Relaxed point defects in PbAs2O6 (P-31m)

Each is one defect in a periodic cell, named by the atoms that it adds and removes. Nearby atoms may have rearranged, and its site needn't be the most stable one. Unless it was free, the lattice is the bulk crystal's, which may come from another functional.

Pb in place of one O atom (As16O47Pb9, charge +1, atomic moments summing to 0.6 μB), loosely relaxed in r2SCAN:
72
Lattice="-4.8893 -8.4685 0 -9.7786 0 0 0 0 -11.0556" pbc="T T T"
Pb -12.331 -7.435 -10.753
O -5.71 -1.778 -9.714
O -8.366 -2.75 -9.45
O -5.402 -4.362 -9.379
O -3.315 -2.697 -9.375
O -10.74 -1.819 -9.356
O -8.272 -6.024 -9.276
O -2.862 -0.071 -9.34
O -10.376 -4.441 -9.213
O -5.689 -6.946 -9.133
O -13.053 -5.95 -8.923
O -10.784 -7.046 -8.775
As -7.451 -1.395 -8.553
As -4.924 -2.794 -8.486
As -9.771 -2.96 -8.292
As -2.42 -1.52 -8.276
As -7.266 -7.144 -8.205
As -9.671 -5.735 -8.132
As -4.93 -5.6 -8.127
As -12.173 -6.81 -7.553
O -6.433 -2.481 -7.508
O -8.91 -1.709 -7.356
O -3.993 -1.593 -7.405
O -9.043 -4.281 -7.256
O -11.301 -2.725 -7.252
O -6.457 -5.848 -7.187
O -4.456 -4.092 -7.246
O -1.83 -0.111 -7.226
O -8.747 -6.934 -7.127
O -11.993 -8.3 -6.77
O -4.006 -6.524 -6.786
O -11.086 -5.678 -6.826
Pb -7.238 -4.082 -5.567
Pb -9.682 -0.122 -5.561
Pb -4.936 -0.106 -5.547
Pb -2.601 -4.081 -5.444
O -10.694 -6.82 -3.917
O -3.401 -5.876 -3.855
O -8.26 -5.768 -3.881
O -7.959 -8.445 -3.828
O -5.829 -6.878 -3.828
O -5.438 -4.263 -3.788
O -10.404 -4.171 -3.832
O -8.325 -2.578 -3.81
O -5.857 -1.695 -3.793
O -0.993 -1.591 -3.764
O -7.883 -0.025 -3.841
O -3.433 -2.577 -3.743
As -12.188 -7.058 -2.908
As -7.365 -6.995 -2.854
As -9.789 -5.598 -2.858
As -4.886 -5.694 -2.783
As -9.808 -2.792 -2.768
As -7.351 -1.426 -2.769
As -2.507 -1.366 -2.775
As -4.939 -2.87 -2.717
O -11.315 -5.829 -1.863
O -13.702 -6.911 -1.789
O -8.863 -6.783 -1.822
O -6.389 -5.878 -1.762
O -9.254 -4.205 -1.757
O -6.671 -0.001 -1.827
O -6.903 -8.426 -1.737
O -4.307 -4.273 -1.712
O -6.454 -2.656 -1.72
O -1.533 -2.544 -1.686
O -8.865 -1.582 -1.727
O -3.99 -1.649 -1.685
Pb -2.375 -4.114 -0.063
Pb -7.326 -4.299 -0.001
Pb -0.407 -0.273 -0.001
Pb -4.528 -0.077 -0.006

Pb in place of one O atom (As16O47Pb9, charge -1, atomic moments summing to 0.6 μB), loosely relaxed in r2SCAN:
72
Lattice="-4.8893 -8.4685 0 -9.7786 0 0 0 0 -11.0556" pbc="T T T"
Pb -7.357 -4.274 -11.016
Pb -2.448 -4.063 -10.991
Pb -4.585 -0.122 -10.984
Pb -12.432 -7.142 -10.43
O -5.876 -1.662 -9.571
O -7.686 -8.463 -9.388
O -3.464 -2.538 -9.405
O -10.368 -7.092 -9.301
O -8.11 -5.876 -9.264
O -10.403 -4.445 -9.272
O -8.416 -2.792 -9.345
O -10.777 -1.831 -9.344
O -5.634 -6.858 -9.159
O -3.462 -5.412 -9.182
O -5.656 -4.171 -9.241
As -5.011 -2.682 -8.391
As -7.571 -1.446 -8.439
As -9.699 -5.842 -8.283
As -2.464 -1.448 -8.297
As -7.192 -7.079 -8.233
As -4.893 -5.462 -8.178
As -9.883 -3.029 -8.242
As -12.316 -7.199 -7.561
O -4.039 -1.452 -7.406
O -1.686 -2.775 -7.297
O -6.485 -2.426 -7.346
O -1.773 -0.094 -7.269
O -8.706 -6.962 -7.231
O -6.408 -5.82 -7.172
O -9.197 -4.381 -7.243
O -4.48 -3.97 -7.196
O -9.047 -1.841 -7.211
O -11.082 -5.984 -7.053
O -4.005 -6.409 -6.846
O -12.114 -8.304 -6.251
Pb -7.335 -4.135 -5.611
Pb -2.559 -4.311 -5.545
Pb -9.662 -0.071 -5.508
Pb -4.972 -0.033 -5.51
O -8.301 -5.845 -3.867
O -10.754 -6.861 -3.85
O -5.855 -6.873 -3.815
O -3.422 -5.916 -3.797
O -5.47 -4.274 -3.813
O -10.382 -4.221 -3.837
O -8.284 -2.609 -3.765
O -3.401 -2.639 -3.849
O -5.853 -1.66 -3.788
O -0.94 -1.625 -3.813
O -3.042 -0.014 -3.844
O -7.969 -0.051 -3.694
As -12.234 -7.086 -2.78
As -7.38 -7.046 -2.828
As -4.92 -5.695 -2.763
As -9.816 -5.647 -2.822
As -4.905 -2.876 -2.782
As -9.79 -2.835 -2.774
As -2.473 -1.426 -2.836
As -7.332 -1.438 -2.702
O -8.88 -6.845 -1.8
O -6.434 -5.883 -1.752
O -11.325 -5.841 -1.799
O -9.247 -4.254 -1.759
O -1.512 -2.575 -1.751
O -3.949 -1.689 -1.776
O -1.963 -0.007 -1.771
O -3.996 -6.911 -1.73
O -4.324 -4.281 -1.742
O -6.396 -2.658 -1.717
O -8.848 -1.665 -1.668
O -6.699 -0.01 -1.725
Pb -0.337 -0.283 -0.022

As in place of one O atom (As17O47Pb8, charge +1), loosely relaxed in r2SCAN:
72
Lattice="-4.8893 -8.4685 0 -9.7786 0 0 0 0 -11.0556" pbc="T T T"
Pb -12.203 -4.227 -11.02
Pb -7.316 -4.238 -11.02
As -7.743 -0.012 -10.05
O -7.775 -8.467 -9.413
O -5.758 -6.781 -9.363
O -10.667 -6.864 -9.29
O -8.233 -5.87 -9.33
O -10.365 -4.305 -9.271
O -5.465 -4.16 -9.28
O -3.338 -2.59 -9.332
O -10.634 -1.674 -9.343
O -5.777 -1.601 -9.292
O -3.329 -5.623 -9.195
O -8.223 -2.853 -9.186
As -7.262 -7.053 -8.326
As -9.727 -5.701 -8.259
As -4.884 -5.557 -8.267
As -9.774 -2.912 -8.256
As -4.83 -2.766 -8.264
As -2.37 -1.41 -8.322
As -12.238 -6.968 -8.227
As -7.35 -1.509 -8.221
O -6.662 -8.465 -7.323
O -8.774 -6.914 -7.276
O -6.389 -5.838 -7.266
O -11.281 -2.628 -7.259
O -3.882 -1.556 -7.274
O -3.975 -6.784 -7.228
O -11.228 -5.916 -7.178
O -9.228 -4.309 -7.184
O -4.331 -4.165 -7.195
O -6.334 -2.564 -7.182
O -8.855 -1.7 -7.209
O -6.855 -0.002 -7.235
Pb -9.848 -8.467 -5.578
Pb -12.213 -4.247 -5.529
Pb -7.325 -4.221 -5.527
Pb -9.76 -0.001 -5.543
O -12.798 -8.468 -3.823
O -5.861 -6.865 -3.784
O -10.737 -6.795 -3.83
O -3.413 -5.869 -3.778
O -8.3 -5.821 -3.798
O -5.496 -4.268 -3.779
O -10.386 -4.196 -3.778
O -8.304 -2.594 -3.779
O -3.413 -2.638 -3.802
O -5.846 -1.665 -3.826
O -0.968 -1.594 -3.78
O -7.939 -8.466 -3.741
As -12.223 -7.064 -2.783
As -7.379 -7.009 -2.787
As -9.824 -5.61 -2.763
As -4.932 -2.855 -2.763
As -2.491 -1.456 -2.787
As -7.335 -1.403 -2.781
As -4.907 -5.665 -2.747
As -9.796 -2.8 -2.746
O -11.582 -8.467 -1.806
O -6.853 -8.467 -1.667
O -3.99 -6.905 -1.725
O -8.867 -6.819 -1.732
O -11.318 -5.864 -1.729
O -6.408 -5.902 -1.697
O -4.349 -4.255 -1.711
O -9.24 -4.212 -1.71
O -6.431 -2.608 -1.731
O -1.522 -2.57 -1.7
O -3.976 -1.651 -1.729
O -8.877 -1.564 -1.72
Pb -5.218 -8.458 -0.248
Pb -9.636 -8.465 -0.063

As in place of one O atom (As17O47Pb8, charge +3), loosely relaxed in r2SCAN:
72
Lattice="-4.8893 -8.4685 0 -9.7786 0 0 0 0 -11.0556" pbc="T T T"
As -6.974 -0.57 -10.069
O -5.617 -1.695 -9.837
O -5.48 -4.205 -9.391
O -3.326 -2.658 -9.413
O -2.843 -0.032 -9.439
O -11.236 -7.521 -9.262
O -5.763 -6.822 -9.294
O -8.322 -5.98 -9.338
O -10.68 -1.76 -9.347
O -13.167 -5.901 -9.173
O -10.393 -4.482 -9.214
O -8.349 -2.821 -9.139
As -4.861 -2.758 -8.451
As -2.418 -1.46 -8.363
As -7.252 -7.139 -8.309
As -4.974 -5.536 -8.251
As -9.9 -2.973 -8.26
As -9.575 -5.646 -8.106
As -7.619 -1.482 -7.99
As -12.331 -6.906 -7.947
O -3.998 -1.507 -7.459
O -6.341 -2.447 -7.351
O -8.798 -6.992 -7.263
O -6.49 -5.822 -7.279
O -4.415 -4.096 -7.29
O -1.629 -2.732 -7.293
O -1.807 -0.071 -7.308
O -11.125 -5.957 -7.174
O -9.195 -4.277 -7.11
O -9.063 -1.76 -7.09
O -12.13 -8.417 -6.992
O -4.039 -6.597 -7.027
Pb -4.906 -0.043 -5.454
Pb -4.907 -8.408 -5.426
Pb -2.54 -4.182 -5.426
Pb -7.223 -4.149 -5.417
O -10.688 -6.775 -3.881
O -8.237 -5.758 -3.893
O -12.767 -8.431 -3.809
O -7.894 -8.405 -3.82
O -5.787 -6.803 -3.794
O -13.135 -5.834 -3.77
O -5.406 -4.23 -3.78
O -10.377 -4.132 -3.849
O -3.384 -2.561 -3.809
O -8.283 -2.54 -3.81
O -5.823 -1.643 -3.823
O -0.936 -1.532 -3.777
As -9.786 -5.545 -2.87
As -12.164 -7.038 -2.786
As -7.312 -6.952 -2.849
As -4.897 -2.81 -2.754
As -9.774 -2.75 -2.771
As -7.316 -1.371 -2.775
As -2.448 -1.371 -2.791
As -4.832 -5.624 -2.723
O -11.524 -8.437 -1.803
O -8.797 -6.707 -1.842
O -11.24 -5.822 -1.786
O -9.207 -4.173 -1.789
O -3.949 -1.58 -1.755
O -6.853 -8.395 -1.706
O -13.684 -6.839 -1.704
O -6.363 -5.828 -1.729
O -4.283 -4.192 -1.706
O -6.408 -2.604 -1.746
O -1.506 -2.538 -1.72
O -8.827 -1.555 -1.725
Pb -9.287 -8.304 -0.262
Pb -5.057 -8.428 -0.185
Pb -12.195 -4.259 -0.075
Pb -7.36 -4.213 -0.064

As in place of one O atom (As17O47Pb8, charge +5), loosely relaxed in r2SCAN:
72
Lattice="-4.8893 -8.4685 0 -9.7786 0 0 0 0 -11.0556" pbc="T T T"
As -6.534 -0.06 -10.454
O -11.014 -7.08 -9.409
O -8.35 -5.937 -9.408
O -3.461 -2.535 -9.4
O -2.963 -0.003 -9.4
O -5.866 -6.793 -9.34
O -3.483 -5.919 -9.326
O -10.39 -4.321 -9.308
O -5.527 -4.138 -9.298
O -8.364 -2.519 -9.301
O -0.972 -1.668 -9.326
O -6.064 -1.45 -9.328
As -7.337 -7.058 -8.304
As -9.673 -5.61 -8.251
As -5.019 -5.586 -8.277
As -9.904 -2.873 -8.266
As -4.803 -2.843 -8.251
As -2.455 -1.42 -8.3
As -12.347 -6.831 -8.129
As -7.454 -1.65 -8.073
O -7.16 -0.002 -7.503
O -8.876 -6.911 -7.313
O -11.213 -5.879 -7.255
O -6.498 -5.812 -7.268
O -9.174 -4.238 -7.264
O -4.297 -4.229 -7.269
O -1.611 -2.671 -7.267
O -3.981 -1.569 -7.296
O -1.887 -0.003 -7.31
O -4.038 -6.72 -7.16
O -6.326 -2.602 -7.195
O -8.934 -1.76 -7.122
Pb -9.755 -8.468 -5.372
Pb -4.918 -8.456 -5.439
Pb -7.36 -4.255 -5.375
Pb -2.483 -4.222 -5.388
O -12.769 -8.463 -3.802
O -10.709 -6.801 -3.806
O -8.289 -5.854 -3.758
O -3.395 -5.871 -3.774
O -5.47 -4.279 -3.777
O -10.359 -4.178 -3.787
O -8.279 -2.584 -3.781
O -3.397 -2.608 -3.764
O -5.811 -1.651 -3.797
O -7.918 -8.464 -3.684
O -5.824 -6.893 -3.729
O -0.929 -1.558 -3.734
As -12.212 -7.055 -2.772
As -9.831 -5.585 -2.766
As -4.934 -2.873 -2.76
As -2.432 -1.462 -2.755
As -7.322 -1.403 -2.773
As -7.323 -7 -2.749
As -4.87 -5.669 -2.72
As -9.755 -2.791 -2.73
O -11.545 -8.46 -1.784
O -13.711 -6.876 -1.699
O -8.821 -6.787 -1.687
O -11.295 -5.852 -1.721
O -6.385 -5.864 -1.679
O -9.212 -4.219 -1.719
O -4.321 -4.242 -1.711
O -11.27 -2.597 -1.69
O -6.405 -2.608 -1.719
O -3.923 -1.678 -1.686
O -8.816 -1.591 -1.699
O -6.899 -8.464 -1.516
Pb -8.931 -8.463 -0.295
Pb -4.921 -8.467 -0.095
Pb -7.355 -4.221 -0.082
Pb -2.456 -4.237 -0.079

As in place of one O atom (As17O47Pb8, charge -1), loosely relaxed in r2SCAN:
72
Lattice="-4.8893 -8.4685 0 -9.7786 0 0 0 0 -11.0556" pbc="T T T"
Pb -9.846 -8.466 -11.008
Pb -7.295 -4.264 -11.017
Pb -12.182 -4.201 -11.017
Pb -0.561 -0.001 -11.042
As -7.752 -0.001 -10.101
O -7.82 -8.467 -9.252
O -10.537 -6.758 -9.304
O -5.643 -1.702 -9.3
O -5.745 -6.816 -9.247
O -8.142 -5.813 -9.218
O -3.3 -5.6 -9.202
O -10.328 -4.244 -9.219
O -5.438 -4.223 -9.221
O -8.194 -2.867 -9.203
O -3.254 -2.651 -9.219
O -10.635 -1.647 -9.245
As -12.159 -6.997 -8.329
As -7.271 -1.471 -8.327
As -7.252 -7.05 -8.205
As -9.686 -5.648 -8.211
As -4.826 -5.605 -8.211
As -9.715 -2.863 -8.209
As -4.794 -2.819 -8.212
As -2.363 -1.416 -8.205
O -6.745 0 -7.316
O -8.757 -6.864 -7.181
O -13.665 -6.811 -7.232
O -11.206 -5.914 -7.201
O -6.322 -5.871 -7.158
O -11.213 -2.6 -7.159
O -6.318 -2.559 -7.204
O -8.773 -1.661 -7.228
O -3.864 -1.608 -7.179
O -1.782 0.001 -7.196
O -9.198 -4.266 -7.127
O -4.306 -4.203 -7.13
Pb -5.011 0 -5.559
Pb -12.174 -4.287 -5.52
Pb -7.285 -4.179 -5.521
Pb -9.73 0 -5.545
O -8.003 -8.467 -3.954
O -10.784 -6.761 -3.862
O -5.894 -6.836 -3.876
O -8.334 -5.799 -3.862
O -3.446 -2.661 -3.865
O -5.892 -1.701 -3.859
O -1 -1.623 -3.87
O -7.915 0 -3.86
O -3.445 -5.867 -3.814
O -5.514 -4.273 -3.782
O -10.407 -4.192 -3.78
O -8.337 -2.599 -3.813
As -7.428 -7.048 -2.893
As -2.539 -1.416 -2.892
As -12.261 -7.058 -2.8
As -4.944 -5.694 -2.764
As -9.839 -5.607 -2.78
As -4.946 -2.861 -2.78
As -9.832 -2.774 -2.762
As -7.372 -1.41 -2.799
O -6.907 -8.467 -1.908
O -6.7 0 -1.862
O -4.012 -6.915 -1.766
O -8.913 -6.835 -1.819
O -6.462 -5.917 -1.771
O -1.575 -2.553 -1.772
O -8.895 -1.558 -1.759
O -4.021 -1.635 -1.816
O -11.347 -5.856 -1.745
O -4.372 -4.267 -1.719
O -9.265 -4.201 -1.717
O -6.457 -2.618 -1.747

As in place of one O atom (As17O47Pb8, charge -3), loosely relaxed in r2SCAN:
72
Lattice="-4.8893 -8.4685 0 -9.7786 0 0 0 0 -11.0556" pbc="T T T"
Pb -0.349 -0.097 -11.04
Pb -9.86 -8.446 -10.937
Pb -12.279 -4.613 -10.907
Pb -7.303 -4.253 -10.944
As -12.526 -7.535 -10.438
O -5.723 -1.739 -9.549
O -7.747 -8.431 -9.256
O -8.374 -2.877 -9.341
O -3.345 -2.626 -9.273
O -10.697 -1.74 -9.277
O -10.357 -4.44 -9.176
O -5.485 -4.246 -9.193
O -5.605 -6.842 -9.096
O -8.057 -5.833 -9.135
O -10.346 -7.027 -8.977
O -3.208 -5.277 -8.74
As -7.471 -1.372 -8.434
As -4.916 -2.723 -8.324
As -2.415 -1.449 -8.262
As -9.807 -2.963 -8.245
As -7.158 -7.087 -8.147
As -12.163 -6.964 -8.07
As -9.598 -5.741 -8.094
As -4.821 -5.504 -8.035
O -6.434 -2.455 -7.358
O -3.974 -1.494 -7.305
O -1.575 -2.717 -7.23
O -8.952 -1.781 -7.212
O -1.748 -0.09 -7.185
O -6.324 -5.868 -7.06
O -9.153 -4.286 -7.128
O -11.858 -8.385 -7.015
O -8.61 -6.869 -7.041
O -3.902 -6.649 -6.966
O -11.089 -5.934 -7.006
O -4.543 -4.007 -7.006
Pb -2.494 -4.286 -5.569
Pb -7.223 -4.072 -5.598
Pb -9.656 -0.064 -5.602
Pb -5.032 0.001 -5.611
O -5.891 -6.863 -3.92
O -10.75 -6.79 -3.945
O -3.432 -5.897 -3.899
O -8.298 -5.806 -3.915
O -10.385 -4.192 -3.864
O -3.42 -2.663 -3.869
O -5.872 -1.734 -3.88
O -0.986 -1.615 -3.876
O -7.865 -0.04 -3.917
O -3.105 -0.019 -3.928
O -5.481 -4.286 -3.836
O -8.329 -2.601 -3.838
As -12.231 -7.079 -2.895
As -7.41 -7.062 -2.907
As -9.809 -5.608 -2.869
As -2.515 -1.424 -2.861
As -4.936 -5.724 -2.836
As -4.912 -2.886 -2.796
As -9.837 -2.79 -2.794
As -7.346 -1.439 -2.821
O -6.869 -8.462 -1.884
O -13.785 -6.978 -1.899
O -8.908 -6.828 -1.868
O -11.338 -5.844 -1.881
O -6.683 -0.012 -1.907
O -6.441 -5.914 -1.819
O -4.349 -4.32 -1.775
O -9.241 -4.217 -1.789
O -6.44 -2.657 -1.775
O -1.559 -2.592 -1.797
O -4.015 -1.655 -1.825
O -8.869 -1.577 -1.782

As in place of one O atom (As17O47Pb8, charge +2, atomic moments summing to 0.7 μB), loosely relaxed in r2SCAN:
72
Lattice="-4.8893 -8.4685 0 -9.7786 0 0 0 0 -11.0556" pbc="T T T"
As -6.741 -0.259 -10.204
O -5.638 -1.705 -9.808
O -5.489 -4.245 -9.393
O -3.328 -2.682 -9.383
O -2.858 -0.057 -9.355
O -8.316 -6.011 -9.336
O -10.394 -4.468 -9.254
O -8.363 -2.75 -9.265
O -10.705 -1.755 -9.338
O -5.762 -6.872 -9.224
O -11.084 -7.318 -9.067
O -13.175 -5.936 -9.11
As -4.902 -2.757 -8.457
As -7.274 -7.155 -8.252
As -9.85 -2.96 -8.287
As -2.423 -1.493 -8.31
As -9.629 -5.675 -8.153
As -4.985 -5.551 -8.218
As -7.607 -1.393 -8.114
As -12.319 -6.849 -7.812
O -6.383 -2.438 -7.395
O -4.003 -1.546 -7.417
O -4.457 -4.095 -7.276
O -11.366 -2.753 -7.28
O -8.833 -6.982 -7.241
O -6.51 -5.831 -7.245
O -9.13 -4.283 -7.204
O -1.838 -0.089 -7.234
O -11.136 -5.821 -7.08
O -9.026 -1.758 -7.14
O -12.1 -8.348 -6.891
O -4.059 -6.553 -6.931
Pb -7.239 -4.119 -5.475
Pb -4.93 -0.061 -5.479
Pb -4.887 -8.46 -5.448
Pb -2.578 -4.16 -5.433
O -10.705 -6.789 -3.895
O -8.244 -5.772 -3.921
O -10.385 -4.156 -3.86
O -12.786 -8.444 -3.823
O -7.904 -8.423 -3.843
O -5.79 -6.821 -3.82
O -13.143 -5.845 -3.779
O -5.414 -4.242 -3.797
O -8.303 -2.551 -3.823
O -3.399 -2.565 -3.82
O -5.844 -1.666 -3.845
O -0.952 -1.567 -3.794
As -7.319 -6.973 -2.874
As -9.785 -5.57 -2.884
As -12.175 -7.049 -2.798
As -9.79 -2.773 -2.78
As -4.909 -2.824 -2.769
As -7.329 -1.385 -2.794
As -2.458 -1.377 -2.804
As -4.849 -5.644 -2.742
O -8.81 -6.732 -1.867
O -11.535 -8.458 -1.832
O -11.249 -5.834 -1.796
O -6.379 -5.84 -1.761
O -9.213 -4.189 -1.804
O -6.42 -2.614 -1.759
O -3.959 -1.603 -1.766
O -6.815 -8.415 -1.747
O -13.692 -6.853 -1.713
O -4.301 -4.21 -1.719
O -1.522 -2.562 -1.732
O -8.838 -1.572 -1.736
Pb -9.131 -8.334 -0.236
Pb -12.223 -4.266 -0.074
Pb -0.106 -0.01 -0.129
Pb -7.37 -4.199 -0.037

As in place of one O atom (As17O47Pb8, charge +4, atomic moments summing to 0.7 μB), loosely relaxed in r2SCAN:
72
Lattice="-4.8893 -8.4685 0 -9.7786 0 0 0 0 -11.0556" pbc="T T T"
As -6.65 -0.102 -10.435
O -11.062 -7.113 -9.419
O -5.863 -6.811 -9.275
O -8.332 -5.943 -9.336
O -3.485 -5.884 -9.31
O -10.387 -4.33 -9.266
O -5.534 -4.135 -9.259
O -8.36 -2.564 -9.262
O -3.445 -2.535 -9.328
O -0.966 -1.656 -9.256
O -6.087 -1.462 -9.288
O -2.979 -0.007 -9.235
As -7.322 -7.081 -8.213
As -9.653 -5.606 -8.198
As -5.01 -5.583 -8.249
As -9.896 -2.878 -8.23
As -4.797 -2.845 -8.205
As -2.445 -1.408 -8.211
As -12.344 -6.843 -8.144
As -7.448 -1.653 -8.056
O -7.184 -0.005 -7.47
O -8.86 -6.885 -7.222
O -4.021 -6.715 -7.151
O -11.206 -5.904 -7.247
O -6.473 -5.815 -7.212
O -9.185 -4.238 -7.205
O -4.303 -4.232 -7.224
O -1.593 -2.678 -7.211
O -6.32 -2.596 -7.155
O -3.97 -1.599 -7.209
O -1.868 -0.009 -7.177
O -8.923 -1.773 -7.093
Pb -9.802 -8.466 -5.389
Pb -4.894 -8.449 -5.446
Pb -7.342 -4.24 -5.369
Pb -2.467 -4.24 -5.387
O -12.768 -8.458 -3.831
O -7.921 -8.462 -3.82
O -10.724 -6.782 -3.84
O -5.829 -6.843 -3.807
O -3.399 -5.864 -3.787
O -8.289 -5.84 -3.835
O -5.458 -4.262 -3.793
O -10.345 -4.181 -3.812
O -8.276 -2.58 -3.793
O -3.393 -2.621 -3.832
O -5.82 -1.656 -3.822
O -0.929 -1.594 -3.809
As -12.213 -7.051 -2.79
As -7.334 -7.016 -2.832
As -9.812 -5.593 -2.797
As -4.912 -2.854 -2.781
As -9.76 -2.789 -2.757
As -7.319 -1.393 -2.788
As -2.439 -1.439 -2.835
As -4.88 -5.659 -2.745
O -11.556 -8.449 -1.82
O -8.827 -6.791 -1.782
O -3.923 -1.663 -1.77
O -6.816 -8.46 -1.73
O -13.725 -6.877 -1.722
O -6.402 -5.867 -1.734
O -11.294 -5.836 -1.748
O -9.204 -4.213 -1.742
O -4.318 -4.239 -1.724
O -6.402 -2.606 -1.737
O -1.503 -2.588 -1.744
O -8.827 -1.579 -1.722
Pb -8.969 -8.451 -0.243
Pb -4.967 -8.464 -0.146
Pb -7.342 -4.243 -0.108
Pb -2.441 -4.214 -0.103

As in place of one O atom (As17O47Pb8, charge -2, atomic moments summing to 0.6 μB), loosely relaxed in r2SCAN:
72
Lattice="-4.8893 -8.4685 0 -9.7786 0 0 0 0 -11.0556" pbc="T T T"
Pb -9.81 -8.467 -10.978
Pb -12.194 -4.281 -10.97
Pb -7.31 -4.219 -10.97
Pb -0.508 -0.026 -11.025
As -12.575 -8.322 -10.276
O -5.613 -1.708 -9.361
O -10.485 -6.792 -9.266
O -7.812 -8.463 -9.236
O -5.718 -6.837 -9.206
O -8.118 -5.808 -9.197
O -10.355 -4.269 -9.194
O -5.457 -4.23 -9.216
O -8.257 -2.89 -9.218
O -3.248 -2.658 -9.223
O -10.635 -1.647 -9.214
O -3.301 -5.544 -9.136
As -12.161 -7.015 -8.276
As -7.306 -1.434 -8.34
As -7.237 -7.055 -8.19
As -9.678 -5.663 -8.195
As -4.825 -5.589 -8.179
As -9.732 -2.881 -8.186
As -4.815 -2.801 -8.238
As -2.37 -1.424 -8.2
O -11.663 -8.429 -7.185
O -8.737 -6.868 -7.162
O -13.68 -6.761 -7.158
O -11.191 -5.907 -7.178
O -11.257 -2.634 -7.156
O -6.32 -2.55 -7.23
O -8.829 -1.723 -7.153
O -3.883 -1.59 -7.2
O -1.784 -0.013 -7.177
O -6.332 -5.862 -7.14
O -9.2 -4.286 -7.113
O -4.338 -4.166 -7.115
Pb -7.277 -4.144 -5.552
Pb -9.702 -0.016 -5.578
Pb -5.01 0.001 -5.58
Pb -12.196 -4.305 -5.541
O -7.995 -8.467 -3.946
O -10.782 -6.767 -3.884
O -5.897 -6.835 -3.888
O -8.332 -5.801 -3.879
O -3.44 -2.654 -3.872
O -5.891 -1.707 -3.875
O -0.999 -1.621 -3.87
O -7.911 -0.009 -3.876
O -3.444 -5.872 -3.836
O -5.502 -4.273 -3.806
O -10.407 -4.193 -3.801
O -8.339 -2.604 -3.826
As -7.422 -7.046 -2.894
As -2.533 -1.412 -2.885
As -12.261 -7.063 -2.821
As -4.946 -5.695 -2.784
As -9.835 -5.609 -2.803
As -4.938 -2.864 -2.795
As -9.839 -2.779 -2.773
As -7.37 -1.419 -2.814
O -6.896 -8.462 -1.902
O -6.698 -0.007 -1.883
O -4.019 -6.923 -1.802
O -8.914 -6.832 -1.834
O -11.347 -5.856 -1.776
O -6.464 -5.901 -1.788
O -6.455 -2.628 -1.769
O -1.579 -2.567 -1.778
O -8.894 -1.564 -1.778
O -4.024 -1.636 -1.825
O -4.365 -4.272 -1.74
O -9.265 -4.205 -1.736

As in place of one Pb atom (As17O48Pb7, charge +1), loosely relaxed in r2SCAN:
72
Lattice="-4.8893 -8.4685 0 -9.7786 0 0 0 0 -11.0556" pbc="T T T"
Pb -12.221 -4.236 -10.956
Pb -7.331 -4.239 -10.957
Pb -4.888 -0.002 -10.955
O -10.713 -6.84 -9.329
O -5.83 -6.837 -9.328
O -8.273 -5.856 -9.324
O -13.147 -5.838 -9.305
O -10.348 -4.241 -9.325
O -5.46 -4.231 -9.324
O -8.26 -2.63 -9.311
O -3.387 -2.611 -9.33
O -10.718 -1.633 -9.329
O -5.821 -1.628 -9.325
O -7.895 -0.001 -9.329
O -3.039 -0.002 -9.303
As -12.23 -7.075 -8.308
As -7.312 -7.059 -8.307
As -4.898 -5.664 -8.307
As -9.777 -5.648 -8.289
As -9.784 -2.809 -8.309
As -4.886 -2.825 -8.289
As -7.344 -1.398 -8.309
As -2.424 -1.415 -8.308
O -13.727 -6.846 -7.25
O -8.831 -6.843 -7.258
O -11.28 -5.875 -7.254
O -9.214 -4.233 -7.259
O -4.325 -4.241 -7.258
O -6.394 -2.603 -7.259
O -3.938 -1.637 -7.254
O -1.874 -0.004 -7.251
O -6.396 -5.857 -7.234
O -11.287 -2.622 -7.24
O -8.836 -1.631 -7.248
O -6.753 -0.004 -7.241
Pb -9.777 -0.002 -5.653
Pb -12.226 -4.245 -5.641
Pb -7.337 -4.229 -5.64
Pb -4.877 -0.004 -5.641
O -10.697 -6.839 -3.8
O -5.839 -6.822 -3.804
O -8.278 -5.846 -3.795
O -10.352 -4.252 -3.797
O -5.466 -4.222 -3.792
O -3.394 -2.624 -3.798
O -10.728 -1.647 -3.801
O -5.808 -1.63 -3.795
O -7.878 -0.001 -3.803
O -13.17 -5.879 -3.668
O -8.282 -2.589 -3.672
O -2.991 -0.002 -3.669
As -12.162 -7.085 -2.777
As -7.336 -7 -2.773
As -4.938 -5.616 -2.77
As -9.825 -2.861 -2.775
As -2.451 -1.477 -2.774
As -7.276 -1.388 -2.774
As -9.775 -5.647 -2.744
As -4.888 -2.827 -2.742
O -13.848 -7.053 -1.685
O -8.806 -6.842 -1.701
O -11.291 -5.898 -1.699
O -6.405 -5.844 -1.722
O -4.339 -4.264 -1.698
O -9.228 -4.21 -1.699
O -11.297 -2.638 -1.729
O -6.407 -2.58 -1.698
O -3.914 -1.639 -1.696
O -8.956 -1.421 -1.681
O -6.734 -0.002 -1.728
O -1.635 -0.003 -1.686
As -9.775 -0.003 -0.757
